Relaxed structures from a DFT study of Cl on O's site in amorphous In-Ga-Zn oxide (In:Ga:Zn = 2:2:1)

They can include metastable forms and reference structures, such as a clean host or a free molecule. Learned potentials proposed many of the starting structures, and made any amorphous part.

A periodic cell (ClGa28In28O97Zn14, charge +1), relaxed in r2SCAN:
168
Lattice="12.855 0 0 0 12.855 0 0 0 12.855" pbc="T T T"
Ga 10.073 2.61 0.002
Ga 12.46 6.493 0.143
O 5.416 3.799 0.257
O 1.122 7.467 0.306
O 10.866 7.48 0.334
Zn 7.76 9.561 0.283
O 9.725 4.549 0.476
Ga 0.449 3.365 0.57
O 8.361 2.261 0.669
In 7.557 4.456 0.719
O 8.21 11.594 0.722
O 3.341 9.156 1
O 5.822 10.034 0.979
O 1.077 10.399 1.124
O 3.893 0.743 1.273
O 11.494 2.662 1.263
O 12.626 0.042 1.388
In 6.014 12.01 1.364
O 12.799 5.096 1.461
O 10.829 10.624 1.467
Ga 2.032 0.666 1.561
In 5.353 2.218 1.616
O 3.312 5.396 1.741
Ga 1.485 8.669 1.699
O 1.593 2.51 1.86
Zn 10.919 4.697 2.039
O 8.448 8.973 2.008
O 7.599 6.079 2.102
Ga 12.57 11.033 2.137
In 10.575 8.453 2.199
Ga 11.494 1.139 2.396
Ga 4.463 9.656 2.446
O 6.635 0.748 2.573
O 6.925 3.487 2.625
Zn 1.506 5.689 2.589
O 9.804 0.447 2.672
Ga 7.196 7.794 2.683
In 9.125 11.262 2.748
O 5.387 8.083 2.842
O 12.573 9.04 2.826
In 8.399 1.971 2.895
Zn 4.35 6.455 2.884
O 10.546 6.504 3.14
O 1.978 7.518 3.134
O 4.874 11.44 3.128
O 2.068 0.006 3.237
O 9.735 3.638 3.327
O 4.348 2.64 3.425
Ga 2.574 3.034 3.394
In 8.669 5.466 3.832
O 3.046 9.9 3.799
O 10.032 9.746 3.923
O 12.329 11.684 3.853
O 12.042 1.757 4.031
O 2.334 4.718 4.173
Ga 3.233 11.752 4.172
O 7.67 11.491 4.257
In 6.163 0.066 4.495
In 5.952 3.68 4.471
O 12.587 4.986 4.469
O 5.183 5.749 4.527
O 7.785 7.44 4.486
Ga 2.133 8.551 4.664
In 0.599 0.386 4.795
Ga 11.445 6.374 4.826
In 11.918 9.9 4.83
O 7.407 1.758 5.005
O 1.79 2.334 4.994
In 11.063 3.34 5.008
Zn 9.219 8.502 5.199
O 4.331 0.072 5.426
O 7.476 4.795 5.472
O 10.117 5.308 5.545
Ga 1.056 4.16 5.566
O 11.199 7.976 5.648
O 2.034 11.881 5.618
O 3.343 7.683 5.747
In 3.65 5.507 5.884
O 0.829 9.158 5.858
Zn 3.447 1.799 5.987
Ga 8.141 11.42 6.04
O 4.8 3.227 6.162
In 6.577 6.724 6.183
O 9.474 12.72 6.247
Ga 8.561 1.501 6.467
O 9.641 2.95 6.471
O 8.536 9.729 6.516
O 12.506 3.419 6.636
O 12.801 0.029 6.833
Ga 8.861 4.721 6.88
O 2.02 4.957 6.932
O 11.329 10.341 6.889
O 6.661 12.197 6.891
Zn 4.707 11.845 7.062
O 5.765 8.463 7.226
Ga 3.915 8.597 7.239
In 1.215 10.917 7.176
O 8.37 6.63 7.318
Ga 12.19 8.389 7.423
O 5.09 5.573 7.501
O 12.701 6.617 7.554
O 2.437 1.861 7.673
Ga 5.725 3.819 7.678
O 3.454 10.379 7.654
In 10.94 12.469 7.759
In 0.393 1.901 7.888
Ga 9.729 9.694 7.889
Zn 11.966 4.862 8.014
O 7.512 4.028 8.059
Zn 1.617 6.454 8.216
O 8.4 1.336 8.297
O 10.054 4.935 8.545
O 10.59 8.186 8.461
O 3.165 7.608 8.554
O 0.392 9.617 8.571
Ga 9.485 6.737 8.769
O 5.415 2.459 8.877
O 4.709 12.537 8.947
O 11.66 1.151 9.011
Ga 6.405 8.55 8.998
O 9.876 11.168 9.024
In 6.713 0.428 9.05
O 8.094 9.203 9.145
In 3.586 1.508 9.258
O 0.135 3.721 9.348
In 8.615 3.106 9.529
O 6.359 6.847 9.627
Cl 1.607 12.444 9.564
In 4.345 6.334 9.664
In 3.701 10.743 9.843
O 1.737 6.173 10.153
O 5.202 9.374 10.167
Ga 8.529 10.617 10.184
Zn 11.716 2.531 10.323
Ga 0.185 9.892 10.421
O 4.226 4.54 10.621
O 7.498 12.009 10.606
O 7.305 1.887 10.668
O 9.418 6.846 10.675
Ga 0.791 4.751 10.752
O 10.071 3.216 11.022
O 12.172 8.412 10.955
O 2 9.69 10.955
In 5.726 3.195 11.073
O 3.97 1.793 11.208
Zn 7.363 6.579 11.24
O 12.164 11.32 11.348
O 7.477 4.65 11.43
Zn 1.972 7.711 11.358
Zn 10.118 5.18 11.517
Ga 10.479 8.2 11.479
O 12.081 5.399 11.575
O 3.875 7.088 11.715
O 9.395 9.774 11.665
O 4.073 11.399 11.82
O 12.844 2.26 11.902
In 0.044 0.248 12.053
In 7.961 0.571 12.198
O 10.168 0.644 12.195
Ga 4.018 0.34 12.29
O 1.69 4.247 12.296
In 4.964 8.792 12.292
O 6.896 8.006 12.394
In 10.37 11.459 12.526
In 3.611 5.093 12.596
Zn 2.432 10.727 12.694
O 1.998 12.85 12.674
O 5.942 0.635 12.758

A periodic cell (ClGa28In28O97Zn14, charge +1), relaxed in HSE06:
168
Lattice="12.855 0 0 0 12.855 0 0 0 12.855" pbc="T T T"
Ga 10.06 2.604 -0.001
Ga 12.452 6.489 0.149
O 5.414 3.785 0.27
O 1.106 7.471 0.303
O 10.871 7.491 0.33
Zn 7.753 9.557 0.302
O 9.718 4.539 0.467
Ga 0.439 3.361 0.569
O 8.353 2.262 0.68
In 7.556 4.439 0.726
O 8.201 11.591 0.759
O 3.34 9.159 0.992
O 5.808 10.043 0.957
O 1.077 10.402 1.135
O 3.904 0.779 1.266
O 11.484 2.657 1.258
O 12.586 0.03 1.386
In 6.05 12 1.395
O 12.794 5.093 1.457
O 10.815 10.631 1.458
Ga 2.068 0.689 1.573
In 5.361 2.22 1.635
O 3.316 5.421 1.724
Ga 1.483 8.675 1.686
O 1.586 2.515 1.865
Zn 10.907 4.688 2.036
O 8.451 8.932 2.006
O 7.591 6.047 2.121
Ga 12.557 11.026 2.134
In 10.565 8.451 2.195
Ga 11.488 1.144 2.401
Ga 4.471 9.652 2.431
O 6.626 0.757 2.594
O 6.924 3.479 2.642
Zn 1.518 5.707 2.575
O 9.799 0.461 2.689
Ga 7.204 7.767 2.692
O 5.399 8.077 2.814
O 12.54 9.049 2.811
In 9.143 11.283 2.751
In 8.393 1.972 2.91
Zn 4.391 6.434 2.872
O 10.532 6.502 3.138
O 1.937 7.544 3.132
O 4.883 11.432 3.114
O 2.075 0.004 3.233
O 9.735 3.632 3.339
O 4.341 2.676 3.416
Ga 2.568 3.046 3.397
In 8.667 5.45 3.846
O 3.072 9.901 3.799
O 10.027 9.755 3.91
O 12.341 11.67 3.855
O 12.042 1.745 4.039
O 2.317 4.726 4.164
Ga 3.249 11.754 4.162
O 7.69 11.509 4.253
In 6.185 0.074 4.516
In 5.943 3.689 4.476
O 12.565 4.972 4.487
O 5.172 5.739 4.534
O 7.78 7.423 4.496
Ga 2.139 8.568 4.656
In 0.605 0.372 4.784
Ga 11.427 6.366 4.818
In 11.912 9.889 4.815
O 7.435 1.744 5.009
O 1.796 2.336 4.99
In 11.067 3.334 5.014
Zn 9.211 8.514 5.183
O 4.345 0.063 5.411
O 7.47 4.789 5.479
O 10.104 5.304 5.542
Ga 1.056 4.158 5.559
O 11.203 7.971 5.631
O 2.051 11.884 5.608
O 3.331 7.695 5.75
O 0.829 9.178 5.837
In 3.644 5.536 5.885
Zn 3.448 1.795 5.99
Ga 8.15 11.427 6.036
O 4.836 3.188 6.164
In 6.589 6.709 6.204
O 9.479 12.719 6.287
Ga 8.571 1.501 6.48
O 9.647 2.95 6.47
O 8.534 9.736 6.507
O 12.519 3.408 6.635
O 12.82 0.013 6.823
Ga 8.866 4.714 6.891
O 2.024 4.963 6.913
O 11.319 10.323 6.871
O 6.667 12.198 6.869
Zn 4.721 11.839 7.056
O 5.767 8.448 7.232
Ga 3.923 8.589 7.245
In 1.238 10.912 7.154
O 8.366 6.616 7.333
Ga 12.18 8.403 7.414
O 5.099 5.563 7.476
O 12.702 6.636 7.564
O 2.438 1.854 7.688
Ga 5.733 3.815 7.673
O 3.463 10.371 7.658
In 10.975 12.439 7.747
In 0.399 1.891 7.875
Ga 9.717 9.692 7.881
Zn 11.978 4.861 8.011
O 7.517 4.034 8.075
Zn 1.615 6.446 8.222
O 8.353 1.364 8.302
O 10.579 8.188 8.442
O 10.068 4.943 8.537
O 3.182 7.578 8.543
O 0.383 9.651 8.553
Ga 9.503 6.73 8.763
O 5.403 2.487 8.897
O 4.722 12.545 8.937
O 11.673 1.14 8.978
Ga 6.4 8.559 9.004
O 9.891 11.162 9.01
In 6.707 0.434 9.069
O 8.078 9.234 9.139
In 3.598 1.505 9.257
O 0.13 3.717 9.356
In 8.575 3.101 9.555
O 6.343 6.859 9.632
Cl 1.628 12.44 9.561
In 4.345 6.341 9.687
In 3.7 10.752 9.842
O 1.732 6.167 10.16
O 5.184 9.376 10.164
Ga 8.548 10.633 10.177
Zn 11.711 2.506 10.31
Ga 0.183 9.916 10.407
O 4.233 4.558 10.647
O 7.521 12.025 10.596
O 7.277 1.886 10.688
O 9.426 6.849 10.669
Ga 0.785 4.748 10.754
O 12.151 8.452 10.938
O 1.99 9.696 10.943
O 10.059 3.2 11.009
In 5.708 3.197 11.09
O 3.982 1.776 11.201
Zn 7.366 6.579 11.23
O 12.174 11.35 11.348
O 7.463 4.649 11.449
Zn 1.967 7.716 11.358
Zn 10.125 5.171 11.511
Ga 10.474 8.209 11.48
O 12.082 5.406 11.577
O 3.87 7.092 11.722
O 9.402 9.796 11.662
O 4.056 11.412 11.801
O 12.823 2.243 11.909
In 0.076 0.244 12.087
In 7.948 0.568 12.208
O 10.119 0.633 12.201
Ga 4.039 0.337 12.299
O 1.683 4.235 12.294
In 4.968 8.787 12.286
O 6.892 8.015 12.376
In 10.386 11.468 12.522
In 3.598 5.092 12.596
Zn 2.43 10.723 12.691
O 2.009 12.851 12.706
O 5.949 0.595 12.78

A periodic cell (ClGa28In28O97Zn14, charge -1), relaxed in r2SCAN:
168
Lattice="12.855 0 0 0 12.855 0 0 0 12.855" pbc="T T T"
Ga 10.068 2.636 0.007
Ga 12.419 6.497 0.141
O 5.409 3.76 0.22
O 1.079 7.47 0.34
Zn 7.729 9.614 0.31
O 10.823 7.475 0.364
O 9.728 4.565 0.511
Ga 0.505 3.383 0.566
O 8.358 2.262 0.667
O 8.227 11.598 0.702
In 7.552 4.486 0.772
O 3.317 9.175 1.001
O 5.777 10.066 1.004
O 1.043 10.408 1.15
O 3.943 0.645 1.273
O 11.487 2.672 1.268
O 12.597 0.025 1.408
O 12.817 5.078 1.443
In 5.97 12.023 1.404
O 10.826 10.593 1.455
Ga 2.089 0.611 1.619
In 5.332 2.211 1.578
O 3.368 5.452 1.711
Ga 1.474 8.689 1.728
O 1.648 2.483 1.833
O 8.445 8.961 2.01
Zn 10.948 4.65 2.065
O 7.567 6.103 2.14
In 10.582 8.443 2.24
Ga 12.544 11.029 2.172
Ga 11.483 1.152 2.385
Zn 1.548 5.679 2.545
Ga 4.413 9.668 2.469
O 6.589 0.755 2.57
O 6.922 3.482 2.605
O 9.8 0.447 2.654
Ga 7.191 7.819 2.738
In 9.166 11.248 2.719
In 8.376 1.943 2.87
Zn 4.395 6.444 2.93
O 5.38 8.117 2.91
O 12.568 9.054 2.872
O 1.93 7.493 3.116
O 10.538 6.477 3.154
O 4.8 11.421 3.196
O 2.029 0.006 3.312
O 9.72 3.606 3.347
O 4.343 2.62 3.396
Ga 2.564 2.988 3.413
O 2.898 9.887 3.737
In 8.674 5.436 3.835
O 10.069 9.747 3.942
O 12.25 11.707 3.865
O 12.048 1.803 3.991
O 2.362 4.698 4.136
O 7.627 11.427 4.077
Ga 3.105 11.688 4.332
O 12.598 4.99 4.416
In 5.977 3.584 4.473
O 5.257 5.651 4.503
O 7.833 7.405 4.506
In 6.056 12.838 4.471
Ga 2.137 8.48 4.669
Ga 11.45 6.345 4.835
In 0.5 0.4 4.866
O 7.337 1.744 4.92
In 11.984 9.925 4.895
O 1.753 2.36 5.009
In 11.044 3.294 5.047
Zn 9.277 8.478 5.201
O 4.192 0.095 5.416
Ga 1.051 4.192 5.535
O 7.514 4.711 5.487
O 10.138 5.247 5.564
O 3.417 7.487 5.558
O 11.212 7.953 5.641
O 1.776 11.831 5.705
Ga 8.14 11.339 5.846
In 3.721 5.355 5.872
O 0.883 9.072 5.924
Zn 3.389 1.779 6.039
O 9.453 12.66 6.053
O 4.823 3.184 6.189
In 6.639 6.623 6.172
Ga 8.468 1.384 6.342
O 9.597 2.826 6.49
O 8.508 9.697 6.477
O 6.639 12.185 6.53
O 12.482 3.547 6.636
O 3.78 10.216 6.603
O 12.489 0.445 6.795
Ga 8.88 4.65 6.911
O 2.022 4.99 6.899
O 11.276 10.329 6.886
Ga 4.111 8.473 6.952
Zn 4.8 11.785 7.008
O 5.924 8.35 7.16
O 8.384 6.516 7.354
Ga 12.166 8.439 7.447
In 1.758 10.62 7.371
O 5.165 5.51 7.492
O 12.714 6.671 7.581
O 2.375 1.962 7.689
Ga 5.832 3.774 7.693
In 10.803 12.577 7.711
In 0.281 2.043 7.943
Ga 9.695 9.718 7.867
Zn 12.004 4.942 8.024
O 8.301 1.038 8.146
O 7.632 3.829 8.107
Zn 1.665 6.554 8.12
O 3.248 7.667 8.361
O 10.533 8.184 8.439
O 10.119 4.895 8.543
O 0.335 9.583 8.609
Ga 9.508 6.688 8.78
O 4.707 12.6 8.817
O 11.073 1.593 8.908
O 5.398 2.494 8.934
Ga 6.383 8.574 8.973
O 9.864 11.207 9.001
O 8.06 9.265 9.111
In 6.614 0.529 9.182
In 9.095 2.693 9.226
In 3.529 1.537 9.254
O 0.164 3.772 9.377
In 4.299 6.402 9.647
O 6.325 6.879 9.625
Cl 1.111 0.218 9.727
In 3.484 10.728 9.711
O 5.12 9.436 10.039
O 1.798 6.247 10.093
Ga 8.513 10.653 10.167
Zn 11.81 2.579 10.436
Ga 0.102 9.851 10.443
O 7.48 1.948 10.602
O 4.302 4.595 10.615
O 7.478 12.029 10.627
Ga 0.827 4.852 10.744
O 9.384 6.838 10.675
In 5.884 3.295 11.009
O 12.103 8.357 10.969
O 10.088 3.234 11.052
O 1.871 9.668 11.054
O 4.045 1.75 11.185
Zn 7.306 6.667 11.256
Zn 1.959 7.725 11.423
O 12.129 11.293 11.384
Zn 10.039 5.157 11.506
Ga 10.416 8.191 11.505
O 7.442 4.791 11.572
O 12.074 5.416 11.555
O 9.376 9.785 11.638
O 3.88 7.163 11.697
O 4.027 11.343 11.734
O 0.045 2.258 11.97
In 0.053 0.222 12.12
In 7.976 0.592 12.193
O 10.188 0.65 12.199
In 4.911 8.967 12.194
Ga 4.037 0.287 12.253
O 1.728 4.31 12.276
O 6.847 8.175 12.285
In 10.346 11.455 12.526
In 3.68 5.122 12.576
O 5.959 0.599 12.726
Zn 2.385 10.726 12.697
O 2.016 12.815 12.729

A periodic cell (ClGa28In28O97Zn14, charge -1), relaxed in HSE06:
168
Lattice="12.855 0 0 0 12.855 0 0 0 12.855" pbc="T T T"
Ga 10.059 2.632 0.01
Ga 12.417 6.495 0.146
O 5.396 3.74 0.229
O 1.07 7.471 0.343
Zn 7.726 9.609 0.321
O 10.829 7.478 0.354
O 9.72 4.558 0.508
Ga 0.501 3.382 0.569
O 8.352 2.264 0.676
O 8.223 11.592 0.724
In 7.552 4.473 0.783
O 3.318 9.182 1
O 5.767 10.073 0.98
O 1.05 10.414 1.174
O 3.955 0.674 1.262
O 11.472 2.669 1.277
O 12.54 0.006 1.401
O 12.818 5.075 1.438
O 10.814 10.589 1.444
In 6.012 12.013 1.411
Ga 2.125 0.629 1.633
In 5.334 2.212 1.596
O 3.379 5.48 1.695
Ga 1.471 8.693 1.721
O 1.642 2.484 1.841
O 8.447 8.922 2.001
Zn 10.939 4.64 2.064
O 7.556 6.074 2.158
In 10.572 8.433 2.231
Ga 12.53 11.021 2.17
Ga 11.47 1.152 2.39
Zn 1.569 5.702 2.529
Ga 4.426 9.673 2.457
O 6.586 0.759 2.571
O 6.917 3.473 2.614
O 9.789 0.453 2.672
Ga 7.201 7.797 2.748
In 9.184 11.255 2.716
O 12.541 9.046 2.849
In 8.369 1.942 2.877
Zn 4.432 6.433 2.922
O 5.396 8.119 2.888
O 10.522 6.463 3.142
O 1.909 7.52 3.12
O 4.82 11.426 3.17
O 2.024 0.004 3.312
O 4.335 2.64 3.394
Ga 2.557 2.996 3.418
O 9.713 3.596 3.356
In 8.668 5.418 3.845
O 2.94 9.897 3.753
O 10.068 9.74 3.923
O 12.267 11.674 3.875
O 12.034 1.775 4.008
O 2.345 4.703 4.125
O 7.651 11.437 4.062
Ga 3.109 11.698 4.329
O 12.572 4.957 4.423
In 5.971 3.581 4.478
O 5.248 5.634 4.507
O 7.832 7.387 4.514
In 6.066 12.826 4.46
Ga 2.159 8.495 4.669
Ga 11.433 6.323 4.814
In 0.487 0.376 4.874
O 7.335 1.735 4.915
In 11.984 9.883 4.876
O 1.752 2.362 5.006
In 11.044 3.283 5.05
Zn 9.281 8.474 5.19
O 4.205 0.088 5.396
Ga 1.048 4.185 5.525
O 7.507 4.706 5.486
O 10.127 5.232 5.557
O 3.422 7.49 5.562
O 11.217 7.926 5.614
O 1.793 11.85 5.717
Ga 8.147 11.338 5.831
In 3.721 5.365 5.872
O 0.898 9.087 5.905
Zn 3.389 1.774 6.033
O 9.447 12.661 6.085
O 4.836 3.169 6.191
In 6.649 6.613 6.189
Ga 8.455 1.384 6.344
O 9.592 2.817 6.473
O 8.52 9.702 6.461
O 6.64 12.172 6.487
O 12.488 3.536 6.638
O 3.781 10.205 6.635
O 12.489 0.441 6.815
Ga 8.881 4.638 6.91
O 2.021 4.994 6.876
O 11.291 10.263 6.865
Ga 4.117 8.464 6.96
Zn 4.811 11.783 7.002
O 5.926 8.338 7.167
O 8.382 6.495 7.363
In 1.762 10.628 7.368
O 5.181 5.502 7.465
Ga 12.159 8.457 7.454
O 12.712 6.693 7.604
O 2.383 1.949 7.696
Ga 5.837 3.773 7.688
In 10.788 12.626 7.728
Ga 9.701 9.721 7.847
In 0.297 2.044 7.938
Zn 12.011 4.944 8.016
O 8.268 1.058 8.148
O 7.639 3.821 8.106
Zn 1.664 6.543 8.127
O 3.265 7.633 8.357
O 10.516 8.184 8.432
O 10.127 4.896 8.535
O 0.337 9.608 8.606
Ga 9.519 6.679 8.774
O 4.736 12.626 8.801
O 11.046 1.608 8.9
O 5.393 2.525 8.952
Ga 6.377 8.591 8.979
O 9.881 11.214 8.969
O 8.042 9.308 9.096
In 6.612 0.552 9.216
In 3.547 1.531 9.246
In 9.078 2.693 9.237
O 0.167 3.765 9.381
O 6.313 6.897 9.626
Cl 1.101 0.271 9.748
In 4.301 6.421 9.678
In 3.464 10.732 9.712
O 5.096 9.435 10.039
O 1.798 6.238 10.103
Ga 8.538 10.674 10.151
Zn 11.804 2.579 10.432
Ga 0.103 9.873 10.438
O 7.465 1.963 10.619
O 4.31 4.618 10.636
O 7.518 12.054 10.617
Ga 0.831 4.844 10.747
O 9.393 6.836 10.671
In 5.872 3.306 11.024
O 12.092 8.391 10.962
O 10.079 3.23 11.052
O 1.86 9.671 11.061
O 4.056 1.734 11.172
Zn 7.31 6.671 11.246
Zn 1.953 7.729 11.427
O 12.136 11.324 11.386
Zn 10.059 5.157 11.512
Ga 10.415 8.2 11.499
O 7.407 4.8 11.603
O 12.085 5.42 11.557
O 9.393 9.809 11.622
O 3.876 7.168 11.709
O 4.008 11.358 11.717
O 0.011 2.252 11.989
In 0.078 0.225 12.146
In 7.972 0.598 12.199
O 10.146 0.643 12.207
In 4.915 8.964 12.187
Ga 4.056 0.286 12.255
O 1.729 4.294 12.275
O 6.847 8.194 12.259
In 10.358 11.465 12.528
In 3.674 5.116 12.579
O 5.968 0.561 12.729
Zn 2.386 10.725 12.703
O 2.019 12.817 12.762
